Relaxed surfaces of AlTi3 (P63/mmc)

Miller indices refer to the conventional cell with roughly a = 5.7 Å, c = 4.6 Å. A slab's termination, or an adsorbate's site, needn't be the most stable one. Unless it was free, the lattice is the bulk crystal's, which may come from another functional.

A (0001) slab (6 Al and 18 Ti atoms), relaxed in r2SCAN:
24
Lattice="5.7471 0 0 -2.8735 4.9771 0 0 0 26.2772" pbc="T T F"
Al 0 3.318 7.293
Ti 1.492 0.861 7.441
Ti 4.255 0.861 7.441
Ti 2.874 3.254 7.441
Ti 0 1.691 9.617
Ti -1.409 4.132 9.617
Ti 1.409 4.132 9.617
Al 2.874 1.659 9.696
Ti 1.466 0.846 12.007
Ti 4.282 0.846 12.007
Al 0 3.318 11.966
Ti 2.874 3.285 12.007
Ti 0 1.692 14.27
Al 2.874 1.659 14.311
Ti -1.408 4.131 14.27
Ti 1.408 4.131 14.27
Al 0 3.318 16.581
Ti 1.464 0.845 16.661
Ti 4.283 0.845 16.661
Ti 2.874 3.286 16.661
Ti 0 1.723 18.836
Ti -1.382 4.116 18.836
Ti 1.382 4.116 18.836
Al 2.874 1.659 18.984

A (20-21) slab (10 Al and 30 Ti atoms), relaxed in r2SCAN:
40
Lattice="5.7471 0 0 2.8735 10.5143 0 0 0 23.8644" pbc="T T F"
Ti 5.747 4.297 7.436
Al 2.874 4.404 7.387
Ti 4.311 9.617 7.441
Ti 7.183 9.617 7.441
Al 5.747 1.472 7.738
Ti 2.874 1.509 7.771
Ti 4.359 6.71 7.808
Ti 7.135 6.71 7.808
Ti 1.398 3.169 9.509
Ti 4.349 3.169 9.509
Al 2.874 8.411 9.53
Ti 5.747 8.406 9.586
Ti 1.405 0.299 9.942
Ti 4.342 0.299 9.942
Ti 2.874 5.621 9.899
Al 5.747 5.579 9.93
Al 5.747 1.961 11.734
Ti 4.335 7.231 11.729
Ti 7.159 7.231 11.729
Ti 2.874 1.926 11.756
Ti 1.412 4.373 12.135
Ti 4.335 4.373 12.135
Al 5.747 9.644 12.13
Ti 2.874 9.679 12.108
Ti 1.468 0.792 13.922
Ti 4.279 0.792 13.922
Al 5.747 6.026 13.935
Ti 2.874 5.984 13.965
Al 2.874 3.193 14.334
Ti 5.747 3.199 14.278
Ti 4.349 8.436 14.355
Ti 7.145 8.436 14.355
Ti 1.388 4.895 16.056
Ti 4.359 4.895 16.056
Ti 2.874 10.096 16.094
Al 5.747 10.132 16.126
Ti 1.436 1.988 16.423
Ti 4.311 1.988 16.423
Ti 5.747 7.307 16.429
Al 2.874 7.201 16.477

A (10-10) slab (6 Al and 18 Ti atoms), relaxed in r2SCAN:
24
Lattice="4.6309 0 0 0 5.7471 0 0 0 27.9374" pbc="T T F"
Ti 3.473 1.353 7.437
Ti 3.473 4.394 7.437
Al 1.158 2.874 8.068
Ti 1.158 0 8.267
Ti 3.473 2.874 9.713
Al 3.473 0 9.842
Ti 1.158 1.411 10.627
Ti 1.158 4.336 10.627
Ti 3.473 1.425 12.326
Ti 3.473 4.322 12.326
Al 1.158 0 13.13
Ti 1.158 2.874 13.183
Ti 3.473 0 14.755
Al 3.473 2.874 14.807
Ti 1.158 1.448 15.611
Ti 1.158 4.299 15.611
Ti 3.473 1.463 17.311
Ti 3.473 4.284 17.311
Al 1.158 2.874 18.096
Ti 1.158 0 18.224
Ti 3.473 2.874 19.671
Al 3.473 0 19.869
Ti 1.158 1.52 20.501
Ti 1.158 4.227 20.501

A (30-31) slab (14 Al and 42 Ti atoms), relaxed in r2SCAN:
56
Lattice="5.7471 0 0 2.8735 14.7572 0 0 0 24.8519" pbc="T T F"
Ti 5.747 0.549 7.438
Al 2.874 0.634 7.388
Ti 1.36 2.947 7.487
Ti 4.387 2.947 7.487
Al 2.874 12.551 8.148
Ti 4.31 10.162 8.186
Ti 7.184 10.162 8.186
Ti 5.747 12.594 8.183
Al 2.874 4.934 8.834
Ti 4.356 7.339 8.939
Ti 7.138 7.339 8.939
Ti 5.747 4.852 9.033
Al 5.747 2.147 9.744
Ti 2.874 2.243 9.683
Ti 4.275 14.486 9.65
Ti 7.219 14.486 9.65
Al 2.874 9.259 10.421
Ti 5.747 9.269 10.475
Ti 4.277 11.701 10.494
Ti 7.217 11.701 10.494
Ti 2.874 6.528 11.137
Al 5.747 6.534 11.231
Ti 1.407 4.055 11.266
Ti 4.34 4.055 11.266
Al 2.874 13.616 12.028
Ti 1.426 1.301 12.09
Ti 4.321 1.301 12.09
Ti 5.747 13.583 12.059
Ti 4.321 8.421 12.762
Ti 7.173 8.421 12.762
Ti 2.874 10.896 12.793
Al 5.747 10.863 12.824
Al 5.747 3.187 13.621
Ti 1.407 5.667 13.585
Ti 4.34 5.667 13.585
Ti 2.874 3.193 13.715
Al 2.874 0.463 14.431
Ti 5.747 0.452 14.377
Ti 4.344 12.777 14.358
Ti 7.151 12.777 14.358
Al 5.747 7.574 15.108
Ti 2.874 7.479 15.169
Ti 4.345 9.993 15.202
Ti 7.149 9.993 15.202
Ti 5.747 4.87 15.819
Ti 1.391 2.383 15.913
Ti 4.356 2.383 15.913
Al 2.874 4.787 16.017
Ti 2.874 11.885 16.668
Al 5.747 11.928 16.704
Ti 4.311 14.317 16.666
Ti 7.183 14.317 16.666
Ti 1.36 6.774 17.365
Ti 4.387 6.774 17.365
Ti 5.747 9.173 17.414
Al 2.874 9.087 17.464
